Relaxed structures: Ni3Sn with Au on 7 of 18 Ni sites and Sb on 3 of 6 Sn sites

The cell and atoms relaxed within their starting symmetry. The learned potential PET-MAD chose the sites of any additives.

The crystal (Au7Ni11Sb3Sn3), relaxed in r2SCAN:
24
Lattice="7.3669 -0.1006 0.2019 0.5443 7.0574 0.1731 0.8343 0.7145 7.1382" pbc="T T T"
Ni 6.671 1.966 0.809
Sn 3.476 5.277 0.84
Ni 2.283 2.933 0.893
Ni 5.776 6.483 0.958
Au 1.085 6.796 1.422
Ni 3.059 0.668 1.906
Sn 7.189 4.265 1.915
Ni 4.645 3.032 1.972
Sb 5.473 0.783 2.904
Au 0.845 1.911 2.911
Ni 4.793 5.54 3.085
Au 2.614 4.015 3.311
Au 6.019 3.59 4.273
Au 7.891 5.815 4.32
Ni 3.891 2.078 4.431
Sb 3.223 6.86 4.548
Ni 5.67 7.087 5.536
Ni 4.106 4.686 5.677
Au 7.558 0.931 5.916
Sb 1.907 3.266 5.888
Ni 3.007 1.077 6.543
Ni 1.982 5.69 6.618
Au 6.629 4.924 6.667
Sn 5.153 2.383 6.814
